Relaxed surfaces of BNZr2 (I41/amd)

Miller indices refer to the conventional cell with roughly a = 4.7 Å, c = 9.5 Å. A slab's termination, or an adsorbate's site, needn't be the most stable one. Unless it was free, the lattice is the bulk crystal's, which may come from another functional.

A (100) slab (8 B, 8 N and 16 Zr atoms), relaxed in r2SCAN:
32
Lattice="4.734 0 0 0 9.4766 0 0 0 22.101" pbc="T T F"
B 0 0.001 7.408
B 2.367 2.368 7.408
Zr 0 2.502 7.6
N 0 4.775 7.553
Zr 2.367 4.833 7.608
Zr 0 7.013 7.608
N 2.367 7.071 7.553
Zr 2.367 9.344 7.6
Zr 0 0.034 9.847
Zr 2.367 2.335 9.847
N 0 2.373 9.819
N 2.367 9.473 9.819
Zr 0 4.707 9.922
B 2.367 4.74 9.895
B 0 7.106 9.895
Zr 2.367 7.139 9.922
B 0 0.002 12.206
Zr 0 2.401 12.179
B 2.367 2.367 12.206
Zr 2.367 9.445 12.179
N 0 4.735 12.282
Zr 2.367 4.772 12.254
Zr 0 7.074 12.254
N 2.367 7.111 12.282
N 2.367 0.037 14.548
Zr 0 0.095 14.493
N 0 2.333 14.548
Zr 2.367 2.274 14.493
Zr 0 4.605 14.501
Zr 2.367 7.241 14.501
B 2.367 4.739 14.693
B 0 7.107 14.693

A (100) slab with H added as an adsorbate (16 B, 1 H, 16 N and 32 Zr atoms), relaxed in r2SCAN with the first 32 atoms held:
65
Lattice="9.4679 0 0 0 9.4766 0 0 0 22.101" pbc="T T F"
B 0 0.001 6.158
B 4.734 0.001 6.158
B 2.367 2.368 6.158
B 7.101 2.368 6.158
Zr 0 2.502 6.35
Zr 4.734 2.502 6.35
N 0 4.775 6.303
N 4.734 4.775 6.303
N 2.367 7.071 6.303
N 7.101 7.071 6.303
Zr 2.367 9.344 6.35
Zr 7.101 9.344 6.35
Zr 2.367 4.833 6.358
Zr 7.101 4.833 6.358
Zr 0 7.013 6.358
Zr 4.734 7.013 6.358
Zr 0 0.034 8.597
Zr 4.734 0.034 8.597
Zr 2.367 2.335 8.597
Zr 7.101 2.335 8.597
N 0 2.373 8.569
N 4.734 2.373 8.569
B 2.367 4.74 8.645
B 7.101 4.74 8.645
B 0 7.106 8.645
B 4.734 7.106 8.645
N 2.367 9.473 8.569
N 7.101 9.473 8.569
Zr 0 4.707 8.672
Zr 4.734 4.707 8.672
Zr 2.367 7.139 8.672
Zr 7.101 7.139 8.672
Zr 4.737 2.4 10.927
Zr 9.465 2.403 10.928
Zr 2.367 9.444 10.926
Zr 7.1 9.443 10.926
B 0 0.005 10.955
B 4.735 0.006 10.957
B 2.368 2.367 10.964
B 7.103 2.367 10.954
N 0.005 4.74 11.037
N 4.731 4.735 11.042
Zr 2.363 4.76 11.008
Zr 7.103 4.77 11.001
Zr 0 7.079 11.003
N 2.37 7.105 11.048
Zr 4.736 7.076 11.006
N 7.103 7.112 11.028
Zr 4.744 0.097 13.242
Zr 9.456 0.094 13.24
Zr 2.366 2.263 13.243
Zr 7.109 2.279 13.24
Zr 4.769 4.611 13.242
Zr 9.462 4.628 13.24
Zr 7.106 7.229 13.246
Zr 2.371 7.254 13.246
N 7.106 0.041 13.294
N 2.378 0.059 13.291
N 4.738 2.334 13.3
N 9.45 2.326 13.291
B 7.111 4.751 13.425
B 4.739 7.113 13.427
B 9.466 7.118 13.426
B 2.369 4.77 13.488
H 1.866 4.098 14.432

A (100) slab with H added as an adsorbate (16 B, 1 H, 16 N and 32 Zr atoms), relaxed in r2SCAN with the first 32 atoms held:
65
Lattice="9.4679 0 0 0 9.4766 0 0 0 22.101" pbc="T T F"
B 0 0.001 6.158
B 4.734 0.001 6.158
B 2.367 2.368 6.158
B 7.101 2.368 6.158
Zr 0 2.502 6.35
Zr 4.734 2.502 6.35
N 0 4.775 6.303
N 4.734 4.775 6.303
N 2.367 7.071 6.303
N 7.101 7.071 6.303
Zr 2.367 9.344 6.35
Zr 7.101 9.344 6.35
Zr 2.367 4.833 6.358
Zr 7.101 4.833 6.358
Zr 0 7.013 6.358
Zr 4.734 7.013 6.358
Zr 0 0.034 8.597
Zr 4.734 0.034 8.597
Zr 2.367 2.335 8.597
Zr 7.101 2.335 8.597
N 0 2.373 8.569
N 4.734 2.373 8.569
B 2.367 4.74 8.645
B 7.101 4.74 8.645
B 0 7.106 8.645
B 4.734 7.106 8.645
N 2.367 9.473 8.569
N 7.101 9.473 8.569
Zr 0 4.707 8.672
Zr 4.734 4.707 8.672
Zr 2.367 7.139 8.672
Zr 7.101 7.139 8.672
Zr 4.737 2.401 10.927
Zr 9.465 2.401 10.927
Zr 2.367 9.444 10.923
Zr 7.101 9.443 10.926
B -0.001 0.006 10.956
B 4.735 0.006 10.956
B 2.367 2.367 10.961
B 7.101 2.366 10.954
N 0.002 4.737 11.043
N 4.732 4.737 11.043
Zr 2.367 4.759 11.013
Zr 7.101 4.77 11.001
N 2.367 7.105 11.048
Zr 4.736 7.078 11.005
N 7.101 7.114 11.028
Zr 9.466 7.078 11.005
Zr 4.742 0.096 13.24
Zr 9.46 0.096 13.24
Zr 2.367 2.262 13.239
Zr 7.101 2.275 13.241
Zr 4.761 4.619 13.243
Zr 9.441 4.619 13.243
Zr 7.101 7.232 13.247
Zr 2.367 7.257 13.243
N 7.101 0.043 13.294
N 2.367 0.06 13.288
N 4.744 2.335 13.301
N 9.458 2.335 13.301
B 7.101 4.753 13.421
B 4.738 7.116 13.429
B 9.464 7.116 13.429
B 2.367 4.77 13.463
H 2.367 4.072 14.508

A (100) slab (16 B, 16 N and 32 Zr atoms), relaxed in HSE06+D4 with the first 32 atoms held:
64
Lattice="9.4679 0 0 0 9.4766 0 0 0 22.101" pbc="T T F"
B 0 0.001 6.158
B 4.734 0.001 6.158
B 2.367 2.368 6.158
B 7.101 2.368 6.158
Zr 0 2.502 6.35
Zr 4.734 2.502 6.35
N 0 4.775 6.303
N 4.734 4.775 6.303
N 2.367 7.071 6.303
N 7.101 7.071 6.303
Zr 2.367 9.344 6.35
Zr 7.101 9.344 6.35
Zr 2.367 4.833 6.358
Zr 7.101 4.833 6.358
Zr 0 7.013 6.358
Zr 4.734 7.013 6.358
Zr 0 0.034 8.597
Zr 4.734 0.034 8.597
Zr 2.367 2.335 8.597
Zr 7.101 2.335 8.597
N 0 2.373 8.569
N 4.734 2.373 8.569
B 2.367 4.74 8.645
B 7.101 4.74 8.645
B 0 7.106 8.645
B 4.734 7.106 8.645
N 2.367 9.473 8.569
N 7.101 9.473 8.569
Zr 0 4.707 8.672
Zr 4.734 4.707 8.672
Zr 2.367 7.139 8.672
Zr 7.101 7.139 8.672
B 0 0.004 10.924
B 4.734 0.004 10.924
Zr 0 2.395 10.895
B 2.367 2.365 10.924
Zr 4.734 2.395 10.895
B 7.101 2.365 10.924
Zr 2.367 9.45 10.895
Zr 7.101 9.45 10.895
N 0 4.732 10.989
N 4.734 4.732 10.989
Zr 2.367 4.766 10.972
Zr 7.101 4.766 10.972
Zr 0 7.08 10.972
N 2.367 7.114 10.989
Zr 4.734 7.08 10.972
N 7.101 7.114 10.989
N 2.367 0.039 13.243
N 7.101 0.039 13.243
Zr 0 0.095 13.192
Zr 4.734 0.095 13.192
N 0 2.33 13.243
Zr 2.367 2.275 13.192
N 4.734 2.33 13.243
Zr 7.101 2.275 13.192
Zr 0 4.605 13.186
Zr 4.734 4.605 13.186
Zr 2.367 7.241 13.186
Zr 7.101 7.241 13.186
B 2.367 4.739 13.369
B 7.101 4.739 13.369
B 0 7.107 13.369
B 4.734 7.107 13.369

A (100) slab with H added as an adsorbate (16 B, 1 H, 16 N and 32 Zr atoms), relaxed in HSE06+D4 with the first 32 atoms held:
65
Lattice="9.4679 0 0 0 9.4766 0 0 0 22.101" pbc="T T F"
B 0 0.001 6.158
B 4.734 0.001 6.158
B 2.367 2.368 6.158
B 7.101 2.368 6.158
Zr 0 2.502 6.35
Zr 4.734 2.502 6.35
N 0 4.775 6.303
N 4.734 4.775 6.303
N 2.367 7.071 6.303
N 7.101 7.071 6.303
Zr 2.367 9.344 6.35
Zr 7.101 9.344 6.35
Zr 2.367 4.833 6.358
Zr 7.101 4.833 6.358
Zr 0 7.013 6.358
Zr 4.734 7.013 6.358
Zr 0 0.034 8.597
Zr 4.734 0.034 8.597
Zr 2.367 2.335 8.597
Zr 7.101 2.335 8.597
N 0 2.373 8.569
N 4.734 2.373 8.569
B 2.367 4.74 8.645
B 7.101 4.74 8.645
B 0 7.106 8.645
B 4.734 7.106 8.645
N 2.367 9.473 8.569
N 7.101 9.473 8.569
Zr 0 4.707 8.672
Zr 4.734 4.707 8.672
Zr 2.367 7.139 8.672
Zr 7.101 7.139 8.672
B 0 0.008 10.923
B 4.735 0.008 10.924
B 2.368 2.365 10.931
Zr 4.737 2.394 10.894
B 7.103 2.364 10.922
Zr 9.464 2.396 10.895
Zr 7.1 9.448 10.893
Zr 2.366 9.452 10.892
N 0.006 4.735 11
N 4.73 4.731 11.005
Zr 2.363 4.753 10.979
Zr 7.104 4.763 10.97
Zr 0 7.086 10.973
N 2.369 7.109 11.009
Zr 4.736 7.083 10.975
N 7.103 7.116 10.99
N 7.106 0.046 13.238
N 2.377 0.061 13.233
Zr 4.743 0.097 13.19
Zr 9.453 0.093 13.188
Zr 2.365 2.26 13.19
N 4.736 2.331 13.244
Zr 7.109 2.277 13.188
N 9.449 2.324 13.238
Zr 4.771 4.612 13.182
Zr 9.461 4.629 13.181
Zr 7.105 7.226 13.184
Zr 2.37 7.255 13.185
B 7.108 4.749 13.352
B 2.363 4.762 13.409
B 4.735 7.117 13.355
B 9.464 7.122 13.354
H 1.881 4.104 14.372

A (100) slab with H added as an adsorbate (16 B, 1 H, 16 N and 32 Zr atoms), relaxed in HSE06+D4 with the first 32 atoms held:
65
Lattice="9.4679 0 0 0 9.4766 0 0 0 22.101" pbc="T T F"
B 0 0.001 6.158
B 4.734 0.001 6.158
B 2.367 2.368 6.158
B 7.101 2.368 6.158
Zr 0 2.502 6.35
Zr 4.734 2.502 6.35
N 0 4.775 6.303
N 4.734 4.775 6.303
N 2.367 7.071 6.303
N 7.101 7.071 6.303
Zr 2.367 9.344 6.35
Zr 7.101 9.344 6.35
Zr 2.367 4.833 6.358
Zr 7.101 4.833 6.358
Zr 0 7.013 6.358
Zr 4.734 7.013 6.358
Zr 0 0.034 8.597
Zr 4.734 0.034 8.597
Zr 2.367 2.335 8.597
Zr 7.101 2.335 8.597
N 0 2.373 8.569
N 4.734 2.373 8.569
B 2.367 4.74 8.645
B 7.101 4.74 8.645
B 0 7.106 8.645
B 4.734 7.106 8.645
N 2.367 9.473 8.569
N 7.101 9.473 8.569
Zr 0 4.707 8.672
Zr 4.734 4.707 8.672
Zr 2.367 7.139 8.672
Zr 7.101 7.139 8.672
B 0 0.008 10.924
B 4.734 0.008 10.924
B 2.367 2.365 10.929
Zr 4.738 2.395 10.894
B 7.101 2.364 10.922
Zr 9.464 2.395 10.894
Zr 7.101 9.448 10.894
Zr 2.367 9.451 10.891
N 0.002 4.734 11.003
N 4.732 4.734 11.003
Zr 2.367 4.752 10.983
Zr 7.101 4.763 10.97
N 2.367 7.109 11.01
Zr 4.736 7.084 10.974
N 7.101 7.116 10.99
Zr 9.466 7.084 10.974
N 7.101 0.047 13.238
N 2.367 0.062 13.232
Zr 4.743 0.095 13.189
Zr 9.459 0.095 13.189
Zr 2.367 2.261 13.186
N 4.744 2.332 13.245
Zr 7.101 2.273 13.189
N 9.457 2.332 13.245
Zr 4.762 4.62 13.181
Zr 9.44 4.62 13.181
Zr 7.101 7.229 13.185
Zr 2.367 7.257 13.183
B 7.101 4.752 13.348
B 2.367 4.76 13.392
B 4.737 7.119 13.356
B 9.465 7.119 13.356
H 2.367 4.071 14.442
